Relaxed crystal structures

Cu3PO4 (P-3m1), relaxed in r2SCANh:
{"group": "P-3m1", "cell": {"a": 6.291, "c": 5.346}, "sites": [["Cu", "6i", 0.1354, 0.8646, 0.2438], ["P", "2d", "1/3", "2/3", 0.8129], ["O", "2d", "1/3", "2/3", 0.0991], ["O", "6i", 0.2018, 0.7982, 0.7075]]}

Cu12NbO4(PO4)3 (P3m1), relaxed in r2SCANh:
{"group": "P3m1", "cell": {"a": 6.348, "c": 10.819}, "sites": [["Cu", "3d", 0.5259, 0.4741, 0], ["Cu", "3d", 0.5327, 0.4673, 0.4897], ["Cu", "3d", 0.8008, 0.1992, 0.7246], ["Cu", "3d", 0.8056, 0.1944, 0.2384], ["Nb", "1a", 0, 0, 0.0096], ["P", "1a", 0, 0, 0.5114], ["P", "1b", "1/3", "2/3", 0.2087], ["P", "1b", "1/3", "2/3", 0.691], ["O", "1a", 0, 0, 0.1813], ["O", "1a", 0, 0, 0.6525], ["O", "1b", "1/3", "2/3", 0.0658], ["O", "1b", "1/3", "2/3", 0.549], ["O", "3d", 0.4642, 0.5358, 0.7417], ["O", "3d", 0.4646, 0.5354, 0.2575], ["O", "3d", 0.8463, 0.1537, 0.9403], ["O", "3d", 0.8689, 0.1311, 0.4594]]}

KCu11(PO4)4 (Cm), relaxed in r2SCANh:
{"group": "Cm", "cell": {"a": 10.749, "b": 6.3, "c": 12.316, "beta": 93.76}, "sites": [["K", "2a", 0, 0, 0], ["Cu", "2a", 0.1264, 0, 0.5382], ["Cu", "2a", 0.3937, 0, 0.3231], ["Cu", "2a", 0.4308, 0, 0.7697], ["Cu", "4b", 0.19, 0.2058, 0.3207], ["Cu", "4b", 0.2288, 0.202, 0.7558], ["Cu", "4b", 0.2947, 0.1921, 0.1252], ["Cu", "4b", 0.3306, 0.2065, 0.5468], ["P", "2a", 0.5724, 0, 0.139], ["P", "2a", 0.6027, 0, 0.5795], ["P", "2a", 0.9163, 0, 0.3059], ["P", "2a", 0.9578, 0, 0.7405], ["O", "2a", 0.057, 0, 0.3386], ["O", "2a", 0.0964, 0, 0.7831], ["O", "2a", 0.4315, 0, 0.0963], ["O", "2a", 0.4632, 0, 0.5459], ["O", "2a", 0.5809, 0, 0.2648], ["O", "2a", 0.6252, 0, 0.704], ["O", "2a", 0.8872, 0, 0.1841], ["O", "2a", 0.9405, 0, 0.6172], ["O", "4b", 0.1314, 0.2993, 0.0953], ["O", "4b", 0.1601, 0.3032, 0.5291], ["O", "4b", 0.3603, 0.3026, 0.3598], ["O", "4b", 0.3988, 0.303, 0.7922]]}

Cu12SbO4(PO4)3 (P3m1), relaxed in r2SCANh:
{"group": "P3m1", "cell": {"a": 6.353, "c": 10.806}, "sites": [["Cu", "3d", 0.5298, 0.4702, 0], ["Cu", "3d", 0.5329, 0.4671, 0.478], ["Cu", "3d", 0.8013, 0.1987, 0.7147], ["Cu", "3d", 0.8043, 0.1957, 0.2267], ["Sb", "1a", 0, 0, 0.993], ["P", "1a", 0, 0, 0.4983], ["P", "1b", "1/3", "2/3", 0.1994], ["P", "1b", "1/3", "2/3", 0.6764], ["O", "1a", 0, 0, 0.1676], ["O", "1a", 0, 0, 0.6395], ["O", "1b", "1/3", "2/3", 0.0566], ["O", "1b", "1/3", "2/3", 0.5341], ["O", "3d", 0.4642, 0.5358, 0.7265], ["O", "3d", 0.4645, 0.5355, 0.2484], ["O", "3d", 0.8437, 0.1563, 0.923], ["O", "3d", 0.869, 0.131, 0.446]]}

Cu12(CO4)(PO4)3 (P3m1), relaxed in r2SCAN:
{"group": "P3m1", "cell": {"a": 6.188, "c": 10.679}, "sites": [["Cu", "3d", 0.529, 0.471, 0], ["Cu", "3d", 0.5298, 0.4702, 0.4811], ["Cu", "3d", 0.8066, 0.1934, 0.2797], ["Cu", "3d", 0.8091, 0.1909, 0.7173], ["C", "1a", 0, 0, 0.4695], ["P", "1a", 0, 0, 0.9513], ["P", "1b", "1/3", "2/3", 0.2616], ["P", "1b", "1/3", "2/3", 0.7762], ["O", "1a", 0, 0, 0.3405], ["O", "1a", 0, 0, 0.8076], ["O", "1b", "1/3", "2/3", 0.4058], ["O", "1b", "1/3", "2/3", 0.9201], ["O", "3d", 0.4659, 0.5341, 0.7222], ["O", "3d", 0.4683, 0.5317, 0.2093], ["O", "3d", 0.8675, 0.1325, 0.0057], ["O", "3d", 0.8765, 0.1235, 0.5175]]}

Cu3PO4 (C2/m), no spin, relaxed in r2SCANh:
{"group": "C2/m", "cell": {"a": 10.869, "b": 6.213, "c": 5.322, "beta": 91.91}, "sites": [["Cu", "4i", 0.1035, 0, 0.1499], ["Cu", "8j", 0.9108, 0.2076, 0.279], ["P", "4i", 0.3442, 0, 0.8068], ["O", "4i", 0.3269, 0, 0.0905], ["O", "4i", 0.2191, 0, 0.6609], ["O", "8j", 0.9147, 0.2992, 0.7201]]}

LiCu11(PO4)4 (Cm), relaxed in r2SCANh:
{"group": "Cm", "cell": {"a": 10.859, "b": 6.23, "c": 10.759, "beta": 90.82}, "sites": [["Li", "2a", 0, 0, 0], ["Cu", "2a", 0.0919, 0, 0.5706], ["Cu", "2a", 0.2986, 0, 0.7313], ["Cu", "2a", 0.3394, 0, 0.2659], ["Cu", "4b", 0.106, 0.2117, 0.786], ["Cu", "4b", 0.1365, 0.2063, 0.2691], ["Cu", "4b", 0.2499, 0.1983, 0.0266], ["Cu", "4b", 0.2876, 0.206, 0.5137], ["P", "2a", 0.5231, 0, 0.0534], ["P", "2a", 0.5454, 0, 0.5552], ["P", "2a", 0.8533, 0, 0.7432], ["P", "2a", 0.8674, 0, 0.2381], ["O", "2a", 0.0033, 0, 0.2773], ["O", "2a", 0.3873, 0, 0.0076], ["O", "2a", 0.4198, 0, 0.486], ["O", "2a", 0.5267, 0, 0.696], ["O", "2a", 0.5316, 0, 0.1958], ["O", "2a", 0.8524, 0, 0.0967], ["O", "2a", 0.8807, 0, 0.6044], ["O", "2a", 0.9752, 0, 0.8205], ["O", "4b", 0.0833, 0.2949, 0.0013], ["O", "4b", 0.1155, 0.2995, 0.5118], ["O", "4b", 0.2815, 0.2996, 0.7831], ["O", "4b", 0.305, 0.3031, 0.2968]]}

Cu12(NO4)(PO4)3 (P3m1), relaxed in r2SCANh:
{"group": "P3m1", "cell": {"a": 6.223, "c": 10.568}, "sites": [["Cu", "3d", 0.5281, 0.4719, 0], ["Cu", "3d", 0.5288, 0.4712, 0.471], ["Cu", "3d", 0.8029, 0.1971, 0.7489], ["Cu", "3d", 0.8063, 0.1937, 0.2517], ["P", "1a", 0, 0, 0.465], ["P", "1a", 0, 0, 0.9719], ["P", "1b", "1/3", "2/3", 0.7742], ["O", "1a", 0, 0, 0.3197], ["O", "1a", 0, 0, 0.8276], ["O", "1b", "1/3", "2/3", 0.3959], ["O", "1b", "1/3", "2/3", 0.9189], ["O", "3d", 0.4539, 0.5461, 0.2194], ["O", "3d", 0.4657, 0.5343, 0.7203], ["O", "3d", 0.8667, 0.1333, 0.5169], ["O", "3d", 0.8679, 0.1321, 0.0264], ["N", "1b", "1/3", "2/3", 0.268]]}

Cu12TaO4(PO4)3 (P3m1), relaxed in r2SCANh:
{"group": "P3m1", "cell": {"a": 6.345, "c": 10.83}, "sites": [["Cu", "3d", 0.5265, 0.4735, 0], ["Cu", "3d", 0.5327, 0.4673, 0.4861], ["Cu", "3d", 0.8008, 0.1992, 0.7199], ["Cu", "3d", 0.8056, 0.1944, 0.2339], ["Ta", "1a", 0, 0, 0.0043], ["P", "1a", 0, 0, 0.5066], ["P", "1b", "1/3", "2/3", 0.206], ["P", "1b", "1/3", "2/3", 0.6868], ["O", "1a", 0, 0, 0.1763], ["O", "1a", 0, 0, 0.6477], ["O", "1b", "1/3", "2/3", 0.0633], ["O", "1b", "1/3", "2/3", 0.5449], ["O", "3d", 0.4643, 0.5357, 0.7374], ["O", "3d", 0.4647, 0.5353, 0.2546], ["O", "3d", 0.8459, 0.1541, 0.9358], ["O", "3d", 0.8689, 0.1311, 0.4546]]}

NaCu11(PO4)4 (Cm), relaxed in r2SCANh:
{"group": "Cm", "cell": {"a": 10.786, "b": 6.325, "c": 10.963, "beta": 91.23}, "sites": [["Na", "2a", 0, 0, 0], ["Cu", "2a", 0.0807, 0, 0.5295], ["Cu", "2a", 0.3558, 0, 0.2955], ["Cu", "2a", 0.3773, 0, 0.8031], ["Cu", "4b", 0.1519, 0.2044, 0.2914], ["Cu", "4b", 0.1756, 0.205, 0.7819], ["Cu", "4b", 0.2653, 0.1938, 0.0588], ["Cu", "4b", 0.282, 0.2048, 0.5443], ["P", "2a", 0.5422, 0, 0.0828], ["P", "2a", 0.5532, 0, 0.5769], ["P", "2a", 0.8761, 0, 0.267], ["P", "2a", 0.9021, 0, 0.7513], ["O", "2a", 0.0166, 0, 0.2936], ["O", "2a", 0.0404, 0, 0.7919], ["O", "2a", 0.4039, 0, 0.0356], ["O", "2a", 0.4156, 0, 0.5388], ["O", "2a", 0.5459, 0, 0.2232], ["O", "2a", 0.5712, 0, 0.7158], ["O", "2a", 0.8469, 0, 0.1307], ["O", "2a", 0.8856, 0, 0.6134], ["O", "4b", 0.1019, 0.3001, 0.0317], ["O", "4b", 0.1126, 0.3034, 0.5191], ["O", "4b", 0.3205, 0.3029, 0.3285], ["O", "4b", 0.3441, 0.3049, 0.8125]]}

NaCu11(PO4)4 (Cm), no spin, relaxed in r2SCANh:
{"group": "Cm", "cell": {"a": 10.786, "b": 6.324, "c": 10.962, "beta": 91.24}, "sites": [["Na", "2a", -0.0157, 0, -0.0281], ["Cu", "2a", 0.0653, 0, 0.5014], ["Cu", "2a", 0.3622, 0, 0.7751], ["Cu", "2a", 0.3406, 0, 0.2675], ["Cu", "4b", 0.1605, 0.205, 0.7542], ["Cu", "4b", 0.1366, 0.2044, 0.2634], ["Cu", "4b", 0.2497, 0.1938, 0.0308], ["Cu", "4b", 0.2667, 0.2047, 0.5164], ["P", "2a", 0.5265, 0, 0.0547], ["P", "2a", 0.538, 0, 0.549], ["P", "2a", 0.887, 0, 0.7233], ["P", "2a", 0.8608, 0, 0.2389], ["O", "2a", 0.0012, 0, 0.2655], ["O", "2a", 0.3882, 0, 0.0076], ["O", "2a", 0.4004, 0, 0.5109], ["O", "2a", 0.5561, 0, 0.6879], ["O", "2a", 0.5304, 0, 0.1951], ["O", "2a", 0.8314, 0, 0.1026], ["O", "2a", 0.8704, 0, 0.5854], ["O", "2a", 1.0253, 0, 0.764], ["O", "4b", 0.0863, 0.3001, 0.0037], ["O", "4b", 0.0973, 0.3033, 0.4912], ["O", "4b", 0.329, 0.305, 0.7846], ["O", "4b", 0.3052, 0.3029, 0.3005]]}
